Relaxed structures from a DFT study of Me-amd adsorbed on Al/Rh-terminated RhAl(110)

They can include metastable forms and reference structures, such as a clean host or a free molecule. Learned potentials proposed many of the starting structures, and made any amorphous part.

A slab (Al32C4H9N2Rh32), relaxed in rev-vdW-DF2 with the first 32 atoms held:
79
Lattice="10.3569 0 0 -3.4523 9.7646 0 0 0 25" pbc="T T F"
Rh 0.863 1.221 6
Al 3.452 1.221 6
Rh 6.042 1.221 6
Al 8.631 1.221 6
Al 0 3.662 6
Rh 2.589 3.662 6
Al 5.178 3.662 6
Rh 7.768 3.662 6
Rh -0.863 6.103 6
Al 1.726 6.103 6
Rh 4.315 6.103 6
Al 6.905 6.103 6
Al -1.726 8.544 6
Rh 0.863 8.544 6
Al 3.452 8.544 6
Rh 6.042 8.544 6
Al 0 0 8.114
Rh 2.589 0 8.114
Al 5.178 0 8.114
Rh 7.768 0 8.114
Rh -0.863 2.441 8.114
Al 1.726 2.441 8.114
Rh 4.315 2.441 8.114
Al 6.905 2.441 8.114
Al -1.726 4.882 8.114
Rh 0.863 4.882 8.114
Al 3.452 4.882 8.114
Rh 6.042 4.882 8.114
Rh -2.589 7.324 8.114
Al 0 7.324 8.114
Rh 2.589 7.324 8.114
Al 5.179 7.324 8.114
Rh 0.85 1.226 10.244
Al 3.455 1.228 10.238
Rh 6.036 1.227 10.187
Rh 7.781 3.643 10.197
Al 0.001 3.653 10.242
Rh 2.576 3.661 10.201
Al 5.171 3.657 10.246
Rh -0.866 6.104 10.171
Al 1.737 6.121 10.226
Rh 4.312 6.104 10.18
Al 6.891 6.093 10.226
Rh 0.871 8.543 10.169
Al 3.451 8.549 10.238
Al -1.727 8.553 10.228
Rh 6.043 8.554 10.203
Al 8.635 1.226 10.281
Rh 2.611 0.001 12.211
Rh 0.857 4.945 12.202
Rh 6.019 4.878 12.245
Rh 7.758 7.306 12.211
Rh 4.285 9.755 12.246
Rh -0.898 2.544 12.322
Rh 4.293 2.45 12.265
Rh 2.588 7.342 12.252
Al 6.88 2.44 12.45
Al 3.45 4.894 12.431
Al 8.577 4.915 12.37
Al 5.151 7.307 12.404
Al 0.007 7.36 12.391
Al 5.166 0.01 12.454
Al 1.725 2.421 12.53
Al 6.874 9.755 12.521
N 0.414 2.453 14.236
H 0.639 4.565 14.265
N 0.206 0.158 14.468
H 7.206 7.836 14.565
C 0.387 1.335 15.028
C 0.475 3.728 14.977
C 7.234 8.698 15.258
H -0.476 3.938 15.497
H 1.313 3.764 15.691
H -2.167 8.644 15.802
H 6.392 8.583 15.962
C 0.63 1.469 16.506
H 1.671 1.781 16.69
H -0.023 2.236 16.942
H 0.454 0.528 17.032

A slab (Al32C4H9N2Rh32), relaxed in rev-vdW-DF2 with the first 32 atoms held:
79
Lattice="10.3569 0 0 -3.4523 9.7646 0 0 0 25" pbc="T T F"
Rh 0.863 1.221 6
Al 3.452 1.221 6
Rh 6.042 1.221 6
Al 8.631 1.221 6
Al 0 3.662 6
Rh 2.589 3.662 6
Al 5.178 3.662 6
Rh 7.768 3.662 6
Rh -0.863 6.103 6
Al 1.726 6.103 6
Rh 4.315 6.103 6
Al 6.905 6.103 6
Al -1.726 8.544 6
Rh 0.863 8.544 6
Al 3.452 8.544 6
Rh 6.042 8.544 6
Al 0 0 8.114
Rh 2.589 0 8.114
Al 5.178 0 8.114
Rh 7.768 0 8.114
Rh -0.863 2.441 8.114
Al 1.726 2.441 8.114
Rh 4.315 2.441 8.114
Al 6.905 2.441 8.114
Al -1.726 4.882 8.114
Rh 0.863 4.882 8.114
Al 3.452 4.882 8.114
Rh 6.042 4.882 8.114
Rh -2.589 7.324 8.114
Al 0 7.324 8.114
Rh 2.589 7.324 8.114
Al 5.179 7.324 8.114
Rh 0.867 1.214 10.169
Al 3.439 1.204 10.225
Rh 6.038 1.233 10.201
Al 8.625 1.215 10.238
Al -0.009 3.659 10.228
Rh 2.587 3.664 10.171
Al 5.187 3.663 10.242
Rh 7.758 3.672 10.244
Rh -0.871 6.098 10.203
Al 1.731 6.119 10.226
Rh 4.338 6.096 10.197
Al -1.731 8.544 10.238
Rh 0.861 8.547 10.18
Rh 6.034 8.546 10.187
Al 3.454 8.553 10.246
Al 6.901 6.097 10.281
Rh 4.254 2.425 12.203
Rh 9.5 2.42 12.21
Rh 0.877 4.897 12.211
Rh 2.587 7.346 12.245
Rh -2.59 7.356 12.246
Rh 7.752 0.017 12.265
Rh 5.933 4.88 12.321
Rh -0.881 9.759 12.252
Al 1.694 2.422 12.391
Al 3.404 4.922 12.371
Al 0.007 7.355 12.405
Al 1.714 9.762 12.431
Al 10.344 0.008 12.454
Al 6.923 2.446 12.528
Al -1.728 4.914 12.52
Al 5.172 7.346 12.45
N 6.456 3.67 14.234
H 4.537 2.761 14.264
N 8.554 4.625 14.466
H 0.196 5.232 14.563
C 5.275 3.188 14.976
C 7.507 4.058 15.025
C -0.604 4.908 15.255
H 4.765 4.013 15.502
H 5.52 2.381 15.685
H -0.232 4.018 15.785
H -0.775 5.73 15.97
C 7.469 3.766 16.499
H 7.517 2.677 16.668
H 6.531 4.124 16.946
H 8.302 4.234 17.028

A slab (Al32C4H9N2Rh32), relaxed in rev-vdW-DF2 with the first 32 atoms held:
79
Lattice="10.3569 0 0 -3.4523 9.7646 0 0 0 25" pbc="T T F"
Rh 0.863 1.221 6
Al 3.452 1.221 6
Rh 6.042 1.221 6
Al 8.631 1.221 6
Al 0 3.662 6
Rh 2.589 3.662 6
Al 5.178 3.662 6
Rh 7.768 3.662 6
Rh -0.863 6.103 6
Al 1.726 6.103 6
Rh 4.315 6.103 6
Al 6.905 6.103 6
Al -1.726 8.544 6
Rh 0.863 8.544 6
Al 3.452 8.544 6
Rh 6.042 8.544 6
Al 0 0 8.114
Rh 2.589 0 8.114
Al 5.178 0 8.114
Rh 7.768 0 8.114
Rh -0.863 2.441 8.114
Al 1.726 2.441 8.114
Rh 4.315 2.441 8.114
Al 6.905 2.441 8.114
Al -1.726 4.882 8.114
Rh 0.863 4.882 8.114
Al 3.452 4.882 8.114
Rh 6.042 4.882 8.114
Rh -2.589 7.324 8.114
Al 0 7.324 8.114
Rh 2.589 7.324 8.114
Al 5.179 7.324 8.114
Rh 0.876 1.221 10.201
Al 3.451 1.229 10.242
Rh 6.028 1.24 10.197
Al 8.638 1.225 10.246
Al -0.003 3.654 10.238
Rh 2.602 3.656 10.244
Rh 7.773 3.655 10.187
Rh -0.871 6.104 10.169
Al 1.727 6.094 10.228
Rh 4.313 6.094 10.203
Al 6.906 6.098 10.238
Al -1.738 8.526 10.226
Rh 0.866 8.543 10.171
Rh 6.045 8.543 10.18
Al 3.465 8.554 10.226
Al 5.174 3.656 10.281
Rh 7.79 0.005 12.244
Rh 0.84 4.881 12.21
Rh 6.072 4.892 12.246
Rh 2.599 7.341 12.211
Rh -0.857 9.702 12.202
Rh 4.349 2.337 12.322
Rh -0.841 2.432 12.265
Rh 7.768 7.305 12.252
Al 6.929 2.442 12.45
Al -0.007 7.287 12.391
Al 5.205 7.34 12.404
Al 1.78 9.732 12.37
Al 6.907 9.753 12.43
Al 1.726 2.461 12.529
Al -1.714 4.872 12.454
Al 3.482 4.891 12.52
N 3.035 2.428 14.235
H 2.808 0.317 14.264
N 3.24 4.724 14.466
H 3.138 6.81 14.562
C 2.974 1.153 14.976
C 3.06 3.547 15.026
C 3.111 5.948 15.256
H 3.924 0.942 15.496
H 2.135 1.119 15.69
H 2.153 5.998 15.796
H 3.949 6.066 15.962
C 2.815 3.414 16.503
H 1.77 3.112 16.686
H 3.459 2.64 16.941
H 2.998 4.353 17.03

A slab (Al32C4H9N2Rh32), relaxed in rev-vdW-DF2 with the first 32 atoms held:
79
Lattice="10.3569 0 0 -3.4523 9.7646 0 0 0 25" pbc="T T F"
Rh 0.863 1.221 6
Al 3.452 1.221 6
Rh 6.042 1.221 6
Al 8.631 1.221 6
Al 0 3.662 6
Rh 2.589 3.662 6
Al 5.178 3.662 6
Rh 7.768 3.662 6
Rh -0.863 6.103 6
Al 1.726 6.103 6
Rh 4.315 6.103 6
Al 6.905 6.103 6
Al -1.726 8.544 6
Rh 0.863 8.544 6
Al 3.452 8.544 6
Rh 6.042 8.544 6
Al 0 0 8.114
Rh 2.589 0 8.114
Al 5.178 0 8.114
Rh 7.768 0 8.114
Rh -0.863 2.441 8.114
Al 1.726 2.441 8.114
Rh 4.315 2.441 8.114
Al 6.905 2.441 8.114
Al -1.726 4.882 8.114
Rh 0.863 4.882 8.114
Al 3.452 4.882 8.114
Rh 6.042 4.882 8.114
Rh -2.589 7.324 8.114
Al 0 7.324 8.114
Rh 2.589 7.324 8.114
Al 5.179 7.324 8.114
Rh 0.891 1.197 10.192
Rh 6.039 1.226 10.185
Al 8.631 1.219 10.242
Al -0.01 3.655 10.229
Rh 2.59 3.663 10.177
Al 5.181 3.669 10.241
Rh 7.762 3.66 10.179
Rh -0.857 6.114 10.214
Al 1.723 6.114 10.239
Rh 4.316 6.102 10.177
Al 6.9 6.099 10.243
Al 3.454 8.548 10.236
Rh 6.041 8.546 10.184
Rh 0.837 8.555 10.215
Al 3.455 1.219 10.264
Al -1.721 8.539 10.281
Rh 9.484 2.433 12.239
Rh 4.322 2.475 12.246
Rh 0.857 4.871 12.225
Rh 2.597 7.337 12.223
Rh 7.724 7.312 12.245
Rh 7.766 0.007 12.255
Rh 6.03 4.88 12.258
Rh 2.562 0.036 12.383
Al 5.198 0.012 12.378
Al 10.332 0.006 12.418
Al 1.697 2.463 12.353
Al 3.456 4.906 12.414
Al 8.601 4.856 12.384
Al 5.161 7.32 12.445
Al 6.907 2.449 12.461
Al -0.001 7.348 12.605
H 0.423 5.401 14.54
N -0.155 7.41 14.527
N -0.645 9.671 14.506
H 3.359 1.919 14.709
C 2.726 1.175 15.225
H 1.691 1.565 15.219
C -0.408 8.555 15.185
C 0.161 6.194 15.271
H -0.695 5.818 15.858
H 1.037 6.316 15.929
H 3.075 1.116 16.265
C -0.412 8.553 16.698
H -0.576 7.543 17.086
H 0.551 8.91 17.097
H -1.204 9.198 17.094

A slab (Al32C4H9N2Rh32), relaxed in rev-vdW-DF2 with the first 32 atoms held:
79
Lattice="10.3569 0 0 -3.4523 9.7646 0 0 0 25" pbc="T T F"
Rh 0.863 1.221 6
Al 3.452 1.221 6
Rh 6.042 1.221 6
Al 8.631 1.221 6
Al 0 3.662 6
Rh 2.589 3.662 6
Al 5.178 3.662 6
Rh 7.768 3.662 6
Rh -0.863 6.103 6
Al 1.726 6.103 6
Rh 4.315 6.103 6
Al 6.905 6.103 6
Al -1.726 8.544 6
Rh 0.863 8.544 6
Al 3.452 8.544 6
Rh 6.042 8.544 6
Al 0 0 8.114
Rh 2.589 0 8.114
Al 5.178 0 8.114
Rh 7.768 0 8.114
Rh -0.863 2.441 8.114
Al 1.726 2.441 8.114
Rh 4.315 2.441 8.114
Al 6.905 2.441 8.114
Al -1.726 4.882 8.114
Rh 0.863 4.882 8.114
Al 3.452 4.882 8.114
Rh 6.042 4.882 8.114
Rh -2.589 7.324 8.114
Al 0 7.324 8.114
Rh 2.589 7.324 8.114
Al 5.179 7.324 8.114
Rh 0.864 1.219 10.184
Al 3.451 1.217 10.236
Rh 6.068 1.21 10.215
Al 0.005 3.666 10.243
Rh 2.588 3.663 10.177
Al 5.181 3.651 10.239
Rh 7.761 3.651 10.214
Rh -0.857 6.105 10.179
Al 1.724 6.096 10.241
Rh 4.315 6.102 10.176
Al 6.915 6.11 10.229
Al -1.726 8.546 10.242
Rh 0.866 8.539 10.185
Rh 6.013 8.568 10.192
Al 8.626 1.226 10.281
Al 3.45 8.546 10.265
Rh 4.308 2.427 12.223
Rh -0.819 2.453 12.245
Rh 6.048 4.894 12.225
Rh -2.579 7.332 12.238
Rh 2.582 7.29 12.246
Rh 0.874 4.885 12.258
Rh -0.861 9.758 12.255
Al 1.744 2.445 12.445
Al -1.697 4.909 12.384
Al 3.449 4.859 12.414
Al 5.208 7.301 12.353
Rh 4.343 9.73 12.382
Al -3.427 9.759 12.417
Al 1.707 9.752 12.379
Al -0.002 7.316 12.462
Al 6.905 2.417 12.605
N 7.557 0.095 14.506
N 7.064 2.356 14.527
H 6.475 4.361 14.542
H 3.552 7.847 14.713
C 7.323 1.211 15.185
H 5.223 8.2 15.213
C 4.188 8.591 15.225
C 6.753 3.572 15.271
H 7.616 3.955 15.844
H 5.889 3.446 15.945
H 3.845 8.65 16.267
C 7.338 1.219 16.698
H 8.12 0.559 17.091
H 6.371 0.885 17.105
H 7.527 2.227 17.079

A slab (Al32C4H9N2Rh32), relaxed in rev-vdW-DF2 with the first 32 atoms held:
79
Lattice="10.3569 0 0 -3.4523 9.7646 0 0 0 25" pbc="T T F"
Rh 0.863 1.221 6
Al 3.452 1.221 6
Rh 6.042 1.221 6
Al 8.631 1.221 6
Al 0 3.662 6
Rh 2.589 3.662 6
Al 5.178 3.662 6
Rh 7.768 3.662 6
Rh -0.863 6.103 6
Al 1.726 6.103 6
Rh 4.315 6.103 6
Al 6.905 6.103 6
Al -1.726 8.544 6
Rh 0.863 8.544 6
Al 3.452 8.544 6
Rh 6.042 8.544 6
Al 0 0 8.114
Rh 2.589 0 8.114
Al 5.178 0 8.114
Rh 7.768 0 8.114
Rh -0.863 2.441 8.114
Al 1.726 2.441 8.114
Rh 4.315 2.441 8.114
Al 6.905 2.441 8.114
Al -1.726 4.882 8.114
Rh 0.863 4.882 8.114
Al 3.452 4.882 8.114
Rh 6.042 4.882 8.114
Rh -2.589 7.324 8.114
Al 0 7.324 8.114
Rh 2.589 7.324 8.114
Al 5.179 7.324 8.114
Rh 0.857 1.21 10.214
Al 3.457 1.225 10.243
Rh 6.04 1.222 10.177
Al 8.633 1.21 10.239
Al 0.01 3.669 10.229
Rh 2.595 3.663 10.179
Al 5.176 3.654 10.24
Rh 7.767 3.66 10.177
Rh -0.891 6.127 10.192
Al 1.725 6.104 10.242
Rh 4.318 6.098 10.185
Rh 0.864 8.542 10.184
Al 3.451 8.54 10.236
Rh 6.068 8.533 10.215
Al 6.902 6.104 10.264
Al -1.731 8.549 10.281
Rh 2.633 0.012 12.245
Rh -0.857 2.452 12.225
Rh 6.034 4.849 12.245
Rh 0.873 4.891 12.238
Rh 4.307 9.751 12.223
Rh 4.326 2.443 12.258
Rh 2.59 7.317 12.255
Al 5.196 0.003 12.445
Al 6.901 2.417 12.414
Al 1.755 2.468 12.385
Al -1.697 4.86 12.353
Rh -2.562 7.287 12.383
Al 0.024 7.317 12.418
Al 5.158 7.311 12.377
Al 3.449 4.874 12.461
Al 6.906 9.74 12.605
H -0.435 1.918 14.541
N 7.545 7.415 14.506
N -3.305 9.675 14.527
H 6.987 5.403 14.707
H -1.7 5.752 15.215
C 7.623 6.145 15.223
C 7.305 8.53 15.185
C -0.17 1.126 15.271
H 9.312 1.002 15.931
H 0.686 1.504 15.857
H 7.276 6.204 16.263
C 7.305 8.533 16.698
H -2.271 7.876 17.097
H 6.335 8.191 17.094
H -2.873 9.54 17.085
